Relaxed structures from a DFT study of Ag at the coincidence interface of Ru(0001) with β-Si3N4(0001)

They can include metastable forms and reference structures, such as a clean host or a free molecule. Learned potentials proposed many of the starting structures, and made any amorphous part.

A periodic cell (AgN96Ru149Si72), relaxed in r2SCAN with the first 67 atoms held:
318
Lattice="13.5215 0 0 -6.7608 11.71 0 0 0 24.551" pbc="T T T"
Ru 2.24 0.791 0.638
Ru 4.955 5.45 0.638
Ru -3.128 5.488 0.618
Ru -0.438 5.472 0.638
Ru 6.314 7.772 0.618
Ru -3.189 10.163 0.618
Ru 4.944 0.763 0.735
Ru -0.457 0.888 0.662
Ru -1.814 3.144 0.735
Ru 6.22 3.066 0.662
Ru 9.002 3.11 0.68
Ru 7.588 5.405 0.707
Ru -1.715 7.775 0.707
Ru 0.995 7.759 0.662
Ru 3.627 7.806 0.735
Ru -0.434 10.147 0.68
Ru -5.877 10.243 0.707
Ru 4.95 10.166 0.68
Ru 7.614 0.785 0.839
Ru 10.392 0.82 0.839
Ru 3.578 3.05 0.823
Ru 0.849 3.183 0.823
Ru 2.329 5.48 0.823
Ru -4.508 7.808 0.788
Ru 2.273 10.108 0.839
N 11.282 1.07 21.818
N 2.063 1.39 21.819
N 6.953 1.432 21.818
N 4.525 4.998 21.819
N 0.169 5.326 21.819
N 8.827 5.316 21.804
N -2.257 8.893 21.804
N 2.044 9.211 21.818
N 6.948 9.215 21.804
Si 9.543 3.704 21.879
Si -1.563 5.524 21.944
Si 5.563 6.399 21.944
Si 5.194 9.401 21.879
Si -1.219 10.318 21.879
Si -4.003 11.5 21.944
N 4.497 0.027 22.009
Si 5.221 1.648 21.953
Si -1.186 2.462 21.953
N -2.228 3.9 22.009
Si 2.723 7.603 21.953
N 4.488 7.787 22.009
N 9.013 0.001 23.216
Si 10.805 0.17 23.215
Si 7.971 1.469 23.215
N 8.974 2.833 23.203
N 2.252 3.904 23.213
Si 8.375 6.158 23.232
N -4.508 7.808 23.184
Si -2.761 8.08 23.232
Si 7.904 9.185 23.232
Si 1.502 10.075 23.215
N -0.181 10.261 23.203
N 4.724 10.329 23.203
Si 1.597 2.174 23.281
Si 4.079 4.202 23.281
Si 1.082 5.337 23.281
N -0.166 2.264 23.372
N 4.882 2.631 23.372
N -2.109 6.414 23.38
N 6.606 6.427 23.38
N 2.041 6.818 23.372
N -4.501 10.583 23.38
Ru 10.339 3.921 2.734
Ru 4.983 8.601 2.736
Ru -1.806 10.898 2.737
Ru 0.913 1.539 2.777
Ru 3.592 1.505 2.804
Ru 6.287 1.567 2.784
Ru 11.733 1.576 2.787
Ru -0.496 3.937 2.808
Ru 2.251 3.904 2.819
Ru 4.965 3.923 2.778
Ru 7.647 3.887 2.771
Ru -1.831 6.232 2.846
Ru 0.875 6.243 2.779
Ru 9.012 6.2 2.755
Ru 3.656 6.261 2.809
Ru 6.309 6.269 2.839
Ru -3.118 8.605 2.759
Ru -0.434 8.585 2.763
Ru 2.256 8.565 2.786
Ru 7.623 8.611 2.755
Ru -4.49 10.913 2.841
Ru 6.3 10.945 2.762
Ru 8.991 1.58 2.861
Ru 0.892 10.901 2.863
Ru 3.631 10.938 2.862
Ru 2.243 0.771 4.907
Ru 4.953 0.763 4.931
Ru 7.64 0.773 4.941
Ru 10.366 0.788 4.931
Ru 13.061 0.777 4.923
Ru 0.881 3.11 4.922
Ru 3.607 3.109 4.924
Ru 6.302 3.114 4.923
Ru 9.009 3.137 4.919
Ru 11.702 3.117 4.933
Ru 10.352 5.447 4.936
Ru -0.46 5.465 4.912
Ru 2.248 5.474 4.925
Ru 4.956 5.457 4.919
Ru 7.658 5.452 4.902
Ru -1.806 7.808 4.906
Ru 0.897 7.801 4.927
Ru 3.604 7.811 4.935
Ru 6.297 7.817 4.918
Ru 9.007 7.802 4.903
Ru -3.15 10.139 4.919
Ru -0.475 10.134 4.923
Ru 2.257 10.131 4.931
Ru 4.969 10.13 4.921
Ru 7.646 10.143 4.904
Ru 2.244 3.9 7.042
Ru 9.012 6.252 7.037
Ru -3.18 8.571 7.044
Ru 9.018 1.549 7.08
Ru 11.732 1.538 7.092
Ru 0.89 1.557 7.086
Ru 3.597 1.571 7.091
Ru 6.301 1.565 7.076
Ru -0.445 3.882 7.093
Ru 4.939 3.892 7.08
Ru 7.661 3.891 7.064
Ru 10.37 3.882 7.067
Ru -1.813 6.241 7.09
Ru 0.9 6.238 7.088
Ru 3.582 6.232 7.096
Ru 6.305 6.238 7.069
Ru -0.461 8.586 7.065
Ru 2.228 8.57 7.09
Ru 4.934 8.583 7.069
Ru 7.666 8.569 7.051
Ru -4.521 10.917 7.078
Ru -1.804 10.93 7.066
Ru 0.889 10.923 7.085
Ru 3.598 10.917 7.087
Ru 6.296 10.918 7.066
Ru 7.723 5.438 9.124
Ru 6.311 7.814 9.137
Ru 13.084 0.736 9.248
Ru 2.235 0.789 9.159
Ru 4.939 0.826 9.191
Ru 7.658 0.784 9.204
Ru 10.371 0.755 9.212
Ru -1.756 3.071 9.21
Ru 3.612 3.125 9.244
Ru 6.31 3.149 9.195
Ru 9.001 3.103 9.165
Ru -0.435 5.447 9.16
Ru 4.934 5.431 9.162
Ru 10.321 5.448 9.175
Ru -1.838 7.85 9.154
Ru 0.852 7.795 9.248
Ru 3.537 7.771 9.213
Ru 8.995 7.785 9.229
Ru -3.161 10.116 9.15
Ru -0.456 10.142 9.205
Ru 2.23 10.132 9.211
Ru 4.939 10.14 9.21
Ru 7.617 10.092 9.155
Ru 0.892 3.084 9.258
Ru 2.217 5.474 9.261
Ru -1.845 6.262 11.11
Ru 6.357 6.27 11.099
Ru -4.518 10.873 11.116
Ru 10.505 3.889 11.249
Ru 4.906 8.456 11.22
Ru -1.879 11.034 11.213
Ru 11.71 1.411 11.287
Ru 9.036 1.458 11.254
Ru 6.38 1.584 11.251
Ru 2.26 3.897 11.251
Ru -3.139 8.59 11.309
Ru -0.563 8.557 11.329
Ru 2.124 8.64 11.289
Ru 7.594 8.587 11.317
Ru 3.531 10.924 11.261
Ru 6.378 10.851 11.332
Ru 0.913 10.956 11.259
Ru 0.965 1.501 11.356
Ru 3.554 1.646 11.367
Ru -0.367 3.884 11.362
Ru 4.899 3.971 11.354
Ru 0.819 6.208 11.352
Ru 3.545 6.166 11.379
Ru 9.048 6.201 11.364
Ag 7.649 3.89 11.549
N 2.111 1.406 13.219
N 4.522 5.043 13.224
N 0.185 5.322 13.226
N -2.134 8.775 13.223
N 7.02 9.384 13.229
N 11.334 1.218 13.324
N 6.838 1.394 13.306
Si 5.127 1.565 13.324
Si -1.173 2.6 13.329
N 8.848 5.409 13.327
Si -1.542 5.614 13.292
Si 5.666 6.384 13.283
Si 2.891 7.566 13.335
N 2.181 9.131 13.323
Si 5.308 9.539 13.31
Si -1.137 10.175 13.307
Si -4.034 11.469 13.281
Si 9.456 3.817 13.371
N 11.213 3.987 13.366
N 4.66 7.883 13.357
N -2.239 11.578 13.353
N 9.03 0.021 14.548
N 2.273 3.918 14.527
Si 10.781 0.267 14.627
Si 7.937 1.417 14.615
Si 1.591 2.309 14.624
Si 4.007 4.13 14.619
Si 1.226 5.318 14.624
N -4.483 7.867 14.623
Si -2.729 7.996 14.648
Si 8.009 9.282 14.649
Si 1.615 10.082 14.626
N -0.153 2.524 14.731
N 4.686 2.505 14.72
N 8.952 2.869 14.711
Si 8.329 6.265 14.693
N 2.291 6.716 14.729
N -0.142 10.237 14.706
N 4.755 10.374 14.706
N -4.503 10.684 14.747
N -2.012 6.417 14.752
N 6.59 6.39 14.752
N 4.536 0.018 16.111
N 11.282 1.069 16.115
N 2.044 1.45 16.103
N 6.991 1.446 16.105
Si 5.24 1.639 16.139
Si -1.192 2.487 16.144
Si 9.51 3.735 16.137
N -2.243 3.91 16.117
N 4.529 4.952 16.099
N 0.245 5.351 16.099
N 8.806 5.357 16.131
Si -1.516 5.526 16.148
Si 5.558 6.393 16.145
Si 2.761 7.629 16.146
N 4.518 7.827 16.113
N -2.225 8.865 16.101
N 2.056 9.245 16.115
N 6.994 9.271 16.095
Si 5.236 9.449 16.119
Si -1.184 10.29 16.12
Si -3.985 11.551 16.148
N 9.025 0.013 17.529
Si 10.781 0.206 17.538
Si 7.978 1.437 17.536
Si 1.551 2.301 17.542
N 2.266 3.916 17.525
Si 4.023 4.104 17.538
Si 1.224 5.342 17.541
N -4.497 7.824 17.536
Si -2.738 8.008 17.532
Si 7.984 9.252 17.532
Si 1.555 10.104 17.54
N -0.209 2.47 17.585
N 4.754 2.495 17.579
N 9.006 2.878 17.562
Si 8.307 6.209 17.555
N -2.002 6.396 17.581
N 6.543 6.376 17.587
N 2.25 6.78 17.582
N -0.206 10.277 17.558
N 4.75 10.304 17.555
N -4.506 10.693 17.577
N 4.512 0.011 19.029
N 11.293 1.044 18.983
N 2.025 1.432 18.985
N 6.988 1.458 18.978
Si 5.228 1.628 19.024
Si -1.201 2.484 19.028
Si 9.52 3.723 18.998
N -2.244 3.913 19.032
N 4.527 4.948 18.985
N 8.783 5.333 18.984
N 0.23 5.356 18.982
Si -1.53 5.529 19.023
Si 5.552 6.388 19.026
Si 2.753 7.624 19.029
N 4.511 7.813 19.032
N -2.231 8.852 18.973
N 2.02 9.233 18.983
N 6.989 9.266 18.968
Si 5.226 9.43 18.989
Si -1.205 10.295 18.991
Si -4.004 11.532 19.025
N 9.017 0.004 20.439
Si 10.779 0.185 20.407
Si 7.978 1.44 20.408
Si 1.542 2.291 20.42
N 9.021 2.868 20.422
N 2.256 3.908 20.443
Si 4.014 4.098 20.417
Si 1.212 5.335 20.419
Si 8.298 6.202 20.406
N -4.506 7.813 20.422
Si -2.75 7.997 20.397
Si 7.978 9.24 20.398
Si 1.531 10.098 20.41
N -0.227 10.287 20.423
N 4.735 10.278 20.42
N -0.213 2.467 20.473
N 4.74 2.49 20.47
N -2.026 6.386 20.468
N 6.542 6.38 20.471
N 2.242 6.767 20.47
N -4.509 10.671 20.466

A periodic cell (AgN96Ru150Si72), relaxed in r2SCAN with the first 67 atoms held:
319
Lattice="13.5215 0 0 -6.7608 11.71 0 0 0 24.551" pbc="T T T"
Ru 2.24 0.791 0.638
Ru 4.955 5.45 0.638
Ru -3.128 5.488 0.618
Ru -0.438 5.472 0.638
Ru 6.314 7.772 0.618
Ru -3.189 10.163 0.618
Ru 4.944 0.763 0.735
Ru -0.457 0.888 0.662
Ru -1.814 3.144 0.735
Ru 6.22 3.066 0.662
Ru 9.002 3.11 0.68
Ru 7.588 5.405 0.707
Ru -1.715 7.775 0.707
Ru 0.995 7.759 0.662
Ru 3.627 7.806 0.735
Ru -0.434 10.147 0.68
Ru -5.877 10.243 0.707
Ru 4.95 10.166 0.68
Ru 7.614 0.785 0.839
Ru 10.392 0.82 0.839
Ru 3.578 3.05 0.823
Ru 0.849 3.183 0.823
Ru 2.329 5.48 0.823
Ru -4.508 7.808 0.788
Ru 2.273 10.108 0.839
N 11.282 1.07 21.818
N 2.063 1.39 21.819
N 6.953 1.432 21.818
N 4.525 4.998 21.819
N 0.169 5.326 21.819
N 8.827 5.316 21.804
N -2.257 8.893 21.804
N 2.044 9.211 21.818
N 6.948 9.215 21.804
Si 9.543 3.704 21.879
Si -1.563 5.524 21.944
Si 5.563 6.399 21.944
Si 5.194 9.401 21.879
Si -1.219 10.318 21.879
Si -4.003 11.5 21.944
N 4.497 0.027 22.009
Si 5.221 1.648 21.953
Si -1.186 2.462 21.953
N -2.228 3.9 22.009
Si 2.723 7.603 21.953
N 4.488 7.787 22.009
N 9.013 0.001 23.216
Si 10.805 0.17 23.215
Si 7.971 1.469 23.215
N 8.974 2.833 23.203
N 2.252 3.904 23.213
Si 8.375 6.158 23.232
N -4.508 7.808 23.184
Si -2.761 8.08 23.232
Si 7.904 9.185 23.232
Si 1.502 10.075 23.215
N -0.181 10.261 23.203
N 4.724 10.329 23.203
Si 1.597 2.174 23.281
Si 4.079 4.202 23.281
Si 1.082 5.337 23.281
N -0.166 2.264 23.372
N 4.882 2.631 23.372
N -2.109 6.414 23.38
N 6.606 6.427 23.38
N 2.041 6.818 23.372
N -4.501 10.583 23.38
Ru 10.342 3.92 2.736
Ru 4.986 8.601 2.735
Ru -1.804 10.899 2.736
Ru 0.916 1.54 2.778
Ru 3.596 1.506 2.805
Ru 6.29 1.569 2.786
Ru 11.737 1.576 2.786
Ru -0.492 3.938 2.806
Ru 2.254 3.904 2.819
Ru 4.968 3.924 2.779
Ru 7.651 3.889 2.76
Ru -1.824 6.234 2.842
Ru 0.879 6.244 2.779
Ru 9.012 6.201 2.756
Ru 3.658 6.264 2.807
Ru 6.313 6.269 2.841
Ru -3.115 8.607 2.756
Ru -0.431 8.586 2.762
Ru 2.259 8.566 2.785
Ru 7.625 8.611 2.756
Ru -4.487 10.915 2.843
Ru 6.302 10.945 2.763
Ru 8.995 1.581 2.861
Ru 0.895 10.9 2.861
Ru 3.635 10.938 2.861
Ru 2.25 0.774 4.909
Ru 4.961 0.768 4.933
Ru 7.646 0.774 4.927
Ru 10.372 0.79 4.928
Ru 13.069 0.778 4.925
Ru 0.888 3.113 4.923
Ru 3.617 3.111 4.924
Ru 6.308 3.117 4.924
Ru 9.017 3.14 4.92
Ru 11.709 3.118 4.93
Ru -0.453 5.466 4.908
Ru 2.254 5.476 4.924
Ru 4.963 5.46 4.908
Ru 7.665 5.455 4.904
Ru 10.356 5.451 4.915
Ru -1.8 7.812 4.902
Ru 0.903 7.803 4.925
Ru 3.61 7.813 4.933
Ru 6.305 7.816 4.92
Ru 9.013 7.804 4.903
Ru -3.143 10.142 4.921
Ru -0.471 10.137 4.922
Ru 2.262 10.132 4.929
Ru 4.975 10.131 4.923
Ru 7.652 10.145 4.905
Ru 2.255 3.9 7.042
Ru 9.025 6.258 7.041
Ru -3.17 8.579 7.044
Ru 7.676 8.569 7.048
Ru 9.023 1.549 7.074
Ru 11.741 1.542 7.084
Ru 0.902 1.561 7.09
Ru 3.609 1.575 7.091
Ru 6.314 1.573 7.081
Ru -0.434 3.885 7.089
Ru 4.953 3.897 7.085
Ru 7.671 3.895 7.054
Ru 10.382 3.884 7.065
Ru -1.8 6.249 7.076
Ru 0.909 6.24 7.086
Ru 3.59 6.235 7.09
Ru 6.316 6.238 7.074
Ru -0.452 8.591 7.063
Ru 2.238 8.574 7.087
Ru 4.945 8.583 7.07
Ru -4.512 10.921 7.08
Ru -1.794 10.938 7.07
Ru 0.899 10.926 7.08
Ru 3.608 10.918 7.084
Ru 6.306 10.919 7.066
Ru 7.723 5.457 9.135
Ru 10.35 5.46 9.144
Ru -1.829 7.858 9.15
Ru -0.427 0.738 9.247
Ru 2.249 0.798 9.159
Ru 4.962 0.844 9.206
Ru 7.666 0.783 9.204
Ru 10.38 0.76 9.206
Ru -1.741 3.075 9.203
Ru 6.321 3.146 9.226
Ru 9.034 3.098 9.173
Ru -0.428 5.45 9.157
Ru 4.944 5.446 9.161
Ru 0.86 7.798 9.242
Ru 3.543 7.77 9.208
Ru 6.323 7.804 9.151
Ru 9.013 7.795 9.239
Ru -3.154 10.127 9.15
Ru 2.24 10.138 9.208
Ru 4.95 10.143 9.209
Ru 7.623 10.088 9.154
Ru -0.445 10.15 9.205
Ru 0.902 3.084 9.259
Ru 3.634 3.132 9.255
Ru 2.225 5.477 9.257
Ru -1.841 6.269 11.103
Ru 6.375 6.251 11.121
Ru -4.519 10.876 11.111
Ru 9.041 1.506 11.241
Ru 2.256 3.9 11.249
Ru 7.723 3.944 11.222
Ru 10.488 3.897 11.213
Ru 4.9 8.466 11.219
Ru -1.874 11.029 11.22
Ru 11.721 1.415 11.282
Ru 6.427 1.625 11.279
Ru 0.825 6.215 11.349
Ru 9.031 6.175 11.318
Ru -3.116 8.632 11.309
Ru -0.549 8.562 11.318
Ru 2.129 8.646 11.279
Ru 7.6 8.583 11.316
Ru 3.55 10.924 11.262
Ru 6.383 10.853 11.33
Ru 0.933 10.969 11.255
Ru 0.967 1.506 11.358
Ru 3.561 1.656 11.385
Ru -0.346 3.895 11.372
Ru 4.971 3.987 11.355
Ru 3.54 6.163 11.377
N 2.107 1.399 13.228
N 0.158 5.314 13.223
N -2.14 8.764 13.226
N 7.006 9.374 13.232
N 11.308 1.222 13.327
Si 5.072 1.522 13.318
Si -1.195 2.601 13.321
Si 9.425 3.759 13.309
N 4.473 5.082 13.254
N 8.78 5.356 13.299
Si -1.573 5.604 13.281
Si 5.619 6.445 13.277
Si 2.864 7.565 13.324
N 2.151 9.126 13.32
Si 5.297 9.568 13.301
Si -1.144 10.159 13.305
Si -4.058 11.453 13.278
N 6.796 1.399 13.361
N 11.178 3.98 13.358
N 4.628 7.919 13.367
N -2.262 11.545 13.369
Ag 6.683 3.881 13.741
N 2.23 3.914 14.535
N 9.023 0 14.56
Si 10.775 0.265 14.629
Si 7.93 1.366 14.642
Si 1.563 2.297 14.623
Si 3.941 4.147 14.638
Si 1.192 5.322 14.621
N -4.495 7.854 14.609
Si -2.738 7.989 14.645
Si 7.992 9.274 14.647
Si 1.601 10.066 14.627
N -0.176 2.515 14.728
N 4.665 2.515 14.726
N 8.932 2.848 14.708
Si 8.324 6.263 14.679
N -2.042 6.403 14.749
N 2.272 6.711 14.726
N -0.153 10.239 14.709
N 4.752 10.381 14.713
N 6.57 6.382 14.75
N -4.522 10.674 14.751
N 4.52 0.015 16.112
N 11.264 1.07 16.119
N 2.029 1.445 16.103
N 6.975 1.439 16.122
Si -1.205 2.481 16.144
Si 9.507 3.726 16.131
N -2.255 3.905 16.114
N 4.51 4.951 16.108
N 8.786 5.345 16.116
N 0.226 5.354 16.102
Si -1.533 5.522 16.146
Si 2.745 7.623 16.144
N 4.503 7.825 16.113
N -2.236 8.858 16.098
N 2.043 9.237 16.117
N 6.983 9.256 16.096
Si 5.226 9.448 16.118
Si -1.197 10.286 16.119
Si -4.003 11.545 16.148
Si 5.22 1.631 16.151
Si 5.538 6.397 16.155
N 9.014 0.009 17.532
Si 10.772 0.203 17.541
Si 7.97 1.434 17.549
Si 1.539 2.297 17.543
N 2.254 3.913 17.525
Si 4.009 4.101 17.55
Si 1.211 5.34 17.541
N -4.507 7.817 17.528
Si -2.747 8.004 17.533
Si 7.974 9.246 17.533
Si 1.544 10.099 17.541
N -0.219 2.467 17.583
N 4.744 2.494 17.586
N 8.996 2.876 17.559
Si 8.297 6.203 17.55
N -2.016 6.39 17.581
N 6.533 6.369 17.586
N 2.241 6.775 17.582
N -0.217 10.274 17.556
N 4.743 10.301 17.556
N -4.517 10.687 17.578
N 4.505 0.009 19.029
N 11.287 1.042 18.983
N 2.018 1.429 18.984
N 6.981 1.458 18.985
Si 5.221 1.625 19.031
Si -1.208 2.481 19.028
Si 9.514 3.721 18.996
N -2.251 3.911 19.029
N 4.52 4.946 18.989
N 8.776 5.33 18.978
N 0.222 5.355 18.983
Si -1.537 5.526 19.024
Si 5.546 6.386 19.03
Si 2.747 7.621 19.028
N 4.505 7.81 19.029
N -2.238 8.849 18.971
N 2.013 9.23 18.982
N 6.983 9.261 18.968
Si 5.22 9.428 18.99
Si -1.212 10.291 18.991
Si -4.011 11.529 19.025
N 9.014 0.003 20.439
Si 10.776 0.184 20.409
Si 7.977 1.438 20.412
Si 1.538 2.289 20.421
N 9.019 2.868 20.42
N 2.252 3.907 20.441
Si 4.009 4.097 20.422
Si 1.208 5.334 20.42
Si 8.297 6.2 20.405
N -4.508 7.811 20.419
Si -2.753 7.996 20.399
Si 7.975 9.238 20.399
Si 1.528 10.096 20.411
N -0.23 10.285 20.42
N 4.732 10.277 20.42
N -0.216 2.466 20.471
N 4.735 2.489 20.472
N -2.03 6.385 20.467
N 6.54 6.378 20.469
N 2.239 6.766 20.469
N -4.513 10.669 20.465

A periodic cell (AgN96Ru149Si72), relaxed in r2SCAN with the first 67 atoms held:
318
Lattice="13.5215 0 0 -6.7608 11.71 0 0 0 24.551" pbc="T T T"
Ru 2.24 0.791 0.638
Ru 4.955 5.45 0.638
Ru -3.128 5.488 0.618
Ru -0.438 5.472 0.638
Ru 6.314 7.772 0.618
Ru -3.189 10.163 0.618
Ru 4.944 0.763 0.735
Ru -0.457 0.888 0.662
Ru -1.814 3.144 0.735
Ru 6.22 3.066 0.662
Ru 9.002 3.11 0.68
Ru 7.588 5.405 0.707
Ru -1.715 7.775 0.707
Ru 0.995 7.759 0.662
Ru 3.627 7.806 0.735
Ru -0.434 10.147 0.68
Ru -5.877 10.243 0.707
Ru 4.95 10.166 0.68
Ru 7.614 0.785 0.839
Ru 10.392 0.82 0.839
Ru 3.578 3.05 0.823
Ru 0.849 3.183 0.823
Ru 2.329 5.48 0.823
Ru -4.508 7.808 0.788
Ru 2.273 10.108 0.839
N 11.282 1.07 21.818
N 2.063 1.39 21.819
N 6.953 1.432 21.818
N 4.525 4.998 21.819
N 0.169 5.326 21.819
N 8.827 5.316 21.804
N -2.257 8.893 21.804
N 2.044 9.211 21.818
N 6.948 9.215 21.804
Si 9.543 3.704 21.879
Si -1.563 5.524 21.944
Si 5.563 6.399 21.944
Si 5.194 9.401 21.879
Si -1.219 10.318 21.879
Si -4.003 11.5 21.944
N 4.497 0.027 22.009
Si 5.221 1.648 21.953
Si -1.186 2.462 21.953
N -2.228 3.9 22.009
Si 2.723 7.603 21.953
N 4.488 7.787 22.009
N 9.013 0.001 23.216
Si 10.805 0.17 23.215
Si 7.971 1.469 23.215
N 8.974 2.833 23.203
N 2.252 3.904 23.213
Si 8.375 6.158 23.232
N -4.508 7.808 23.184
Si -2.761 8.08 23.232
Si 7.904 9.185 23.232
Si 1.502 10.075 23.215
N -0.181 10.261 23.203
N 4.724 10.329 23.203
Si 1.597 2.174 23.281
Si 4.079 4.202 23.281
Si 1.082 5.337 23.281
N -0.166 2.264 23.372
N 4.882 2.631 23.372
N -2.109 6.414 23.38
N 6.606 6.427 23.38
N 2.041 6.818 23.372
N -4.501 10.583 23.38
Ru 10.342 3.923 2.735
Ru 4.988 8.605 2.737
Ru -1.802 10.904 2.737
Ru 0.916 1.546 2.778
Ru 3.598 1.512 2.806
Ru 6.292 1.573 2.788
Ru 11.736 1.583 2.789
Ru -0.492 3.944 2.806
Ru 2.255 3.908 2.818
Ru 4.969 3.93 2.777
Ru 7.653 3.893 2.761
Ru -1.826 6.241 2.844
Ru 0.879 6.25 2.78
Ru 9.012 6.208 2.769
Ru 3.658 6.269 2.807
Ru 6.315 6.277 2.84
Ru -3.115 8.612 2.755
Ru -0.433 8.59 2.765
Ru 2.259 8.572 2.786
Ru 7.628 8.617 2.755
Ru -4.486 10.922 2.844
Ru 6.302 10.951 2.762
Ru 8.995 1.59 2.865
Ru 0.896 10.906 2.864
Ru 3.634 10.945 2.862
Ru -0.452 0.794 4.924
Ru 2.252 0.786 4.908
Ru 4.964 0.781 4.934
Ru 7.648 0.788 4.936
Ru 10.371 0.804 4.931
Ru 0.889 3.125 4.923
Ru 3.618 3.124 4.925
Ru 6.31 3.127 4.923
Ru 11.71 3.13 4.934
Ru 9.016 3.151 4.936
Ru -0.451 5.478 4.908
Ru 2.254 5.487 4.924
Ru 4.962 5.471 4.909
Ru 7.665 5.466 4.905
Ru 10.358 5.465 4.922
Ru -4.506 7.817 4.91
Ru -1.8 7.825 4.918
Ru 0.903 7.816 4.926
Ru 3.611 7.825 4.932
Ru 6.306 7.829 4.93
Ru -0.469 10.148 4.926
Ru 2.262 10.145 4.934
Ru 4.975 10.143 4.921
Ru -3.14 10.155 4.919
Ru 7.652 10.157 4.905
Ru 2.259 3.919 7.042
Ru -3.166 8.605 7.044
Ru 7.678 8.595 7.048
Ru 0.904 1.583 7.086
Ru 3.616 1.597 7.087
Ru 6.319 1.602 7.092
Ru 9.024 1.584 7.099
Ru 11.74 1.569 7.091
Ru -0.431 3.9 7.098
Ru 4.956 3.912 7.087
Ru 7.674 3.916 7.057
Ru 10.378 3.9 7.057
Ru -1.79 6.266 7.078
Ru 0.912 6.261 7.087
Ru 3.591 6.255 7.085
Ru 6.314 6.261 7.071
Ru 9.021 6.274 7.053
Ru -0.45 8.61 7.076
Ru 2.238 8.599 7.085
Ru 4.945 8.604 7.076
Ru -4.508 10.944 7.082
Ru 0.902 10.949 7.088
Ru 3.606 10.941 7.083
Ru 6.308 10.94 7.061
Ru -1.787 10.959 7.072
Ru 4.933 5.461 9.145
Ru 7.726 5.458 9.124
Ru 10.348 5.476 9.126
Ru 6.324 7.834 9.147
Ru 7.626 10.126 9.148
Ru -3.144 10.165 9.144
Ru -0.425 0.771 9.242
Ru 2.256 0.824 9.153
Ru 7.669 0.818 9.218
Ru 10.381 0.788 9.205
Ru 4.976 0.876 9.213
Ru -1.743 3.107 9.212
Ru 6.341 3.188 9.246
Ru 9.018 3.152 9.235
Ru -0.409 5.465 9.152
Ru -4.506 7.81 9.241
Ru 0.868 7.822 9.245
Ru 3.545 7.795 9.207
Ru -1.831 7.88 9.16
Ru -0.438 10.172 9.212
Ru 2.244 10.166 9.219
Ru 4.947 10.172 9.2
Ru 0.912 3.105 9.262
Ru 3.637 3.15 9.261
Ru 2.232 5.503 9.262
Ru -1.795 6.274 11.097
Ru 6.335 6.27 11.09
Ru -4.51 10.902 11.105
Ru 10.513 3.915 11.231
Ru 4.897 8.502 11.222
Ru -1.864 11.062 11.221
Ru 9.056 1.534 11.269
Ru 11.725 1.462 11.275
Ru 6.458 1.688 11.294
Ru 2.267 3.925 11.258
Ru -0.536 8.566 11.327
Ru -3.089 8.723 11.307
Ru 2.134 8.682 11.286
Ru 7.57 8.673 11.302
Ru 6.381 10.894 11.301
Ru 0.944 11.012 11.269
Ru 3.559 10.959 11.259
Ru 0.976 1.522 11.358
Ru 3.563 1.666 11.381
Ru -0.328 3.907 11.39
Ru 4.966 3.994 11.353
Ru 7.719 3.998 11.389
Ru 0.818 6.237 11.355
Ru 3.578 6.181 11.366
Ag 9.054 6.378 11.588
N 2.106 1.372 13.226
N 4.521 5.012 13.223
N 0.157 5.278 13.219
N -2.168 8.765 13.227
N 7.005 9.348 13.237
N 11.307 1.201 13.321
N 6.828 1.375 13.331
Si 5.118 1.537 13.328
Si -1.2 2.589 13.333
Si 9.394 3.626 13.342
N 8.55 5.098 13.32
Si -1.579 5.568 13.274
Si 5.638 6.37 13.281
Si 2.863 7.532 13.324
N 2.145 9.087 13.324
Si 5.3 9.516 13.317
Si -1.155 10.151 13.308
Si -4.044 11.431 13.287
N 11.148 3.953 13.364
N 4.632 7.864 13.355
N -2.248 11.555 13.358
N 2.259 3.888 14.52
Si 10.764 0.24 14.626
Si 7.921 1.35 14.645
Si 1.576 2.278 14.621
Si 3.996 4.1 14.619
Si 1.206 5.283 14.618
N 9.006 7.749 14.563
Si -2.762 7.946 14.635
Si 7.997 9.204 14.643
Si 1.596 10.038 14.627
N 2.254 11.675 14.552
N -0.17 2.5 14.728
N 4.673 2.476 14.725
Si 8.259 6.133 14.659
N -2.044 6.37 14.738
N 2.272 6.681 14.723
N -0.159 10.208 14.706
N 4.746 10.35 14.708
N -4.507 10.615 14.745
N 8.978 2.748 14.752
N 6.547 6.379 14.754
N 11.274 1.037 16.114
N 2.024 1.412 16.098
N 6.969 1.399 16.125
Si 5.219 1.605 16.145
Si -1.202 2.455 16.144
Si 9.505 3.677 16.137
N 11.268 3.875 16.118
N 4.509 4.926 16.099
N 0.229 5.326 16.095
N 8.777 5.292 16.115
Si -1.534 5.492 16.142
Si 5.531 6.371 16.148
Si 2.743 7.597 16.142
N 4.496 7.804 16.114
N -2.252 8.825 16.085
N 2.035 9.209 16.116
N 6.985 9.226 16.094
Si 5.226 9.422 16.119
Si -1.206 10.255 16.115
Si -4.005 11.509 16.143
N -2.246 11.693 16.11
Si 10.772 0.181 17.539
Si 7.967 1.408 17.547
Si 1.54 2.273 17.538
N 2.252 3.89 17.521
Si 4.009 4.08 17.539
Si 1.211 5.317 17.538
Si 8.293 6.174 17.537
N 9.012 7.79 17.517
Si -2.751 7.978 17.527
Si 7.973 9.221 17.531
Si 1.54 10.076 17.537
N 2.253 11.694 17.531
N -0.218 2.446 17.583
N 4.74 2.471 17.582
N 8.999 2.844 17.574
N -2.015 6.368 17.574
N 6.53 6.351 17.581
N 2.239 6.754 17.583
N -0.223 10.246 17.552
N 4.746 10.28 17.555
N -4.52 10.664 17.581
N 11.287 1.027 18.98
N 2.017 1.414 18.984
N 6.979 1.44 18.987
Si 5.219 1.611 19.029
Si -1.208 2.468 19.026
Si 9.512 3.705 18.998
N 11.27 3.897 19.032
N 4.519 4.931 18.982
N 0.222 5.34 18.983
N 8.774 5.316 18.976
Si -1.538 5.512 19.022
Si 5.546 6.371 19.024
Si 2.746 7.606 19.026
N 4.504 7.796 19.03
N -2.241 8.832 18.964
N 2.011 9.215 18.982
N 6.983 9.245 18.97
Si 5.22 9.412 18.991
Si -1.215 10.276 18.987
Si -4.012 11.514 19.023
N -2.257 11.704 19.029
Si 10.776 0.177 20.409
Si 7.976 1.432 20.411
Si 1.538 2.282 20.417
N 9.018 2.861 20.427
N 2.252 3.9 20.442
Si 4.01 4.091 20.419
Si 1.208 5.327 20.418
Si 8.295 6.192 20.399
N 9.013 7.804 20.418
Si -2.753 7.989 20.397
Si 7.975 9.231 20.398
Si 1.527 10.089 20.406
N -0.232 10.276 20.418
N 4.732 10.27 20.419
N 2.253 11.706 20.44
N -0.217 2.458 20.47
N 4.735 2.482 20.47
N -2.03 6.378 20.465
N 6.539 6.371 20.467
N 2.239 6.759 20.472
N -4.513 10.662 20.469
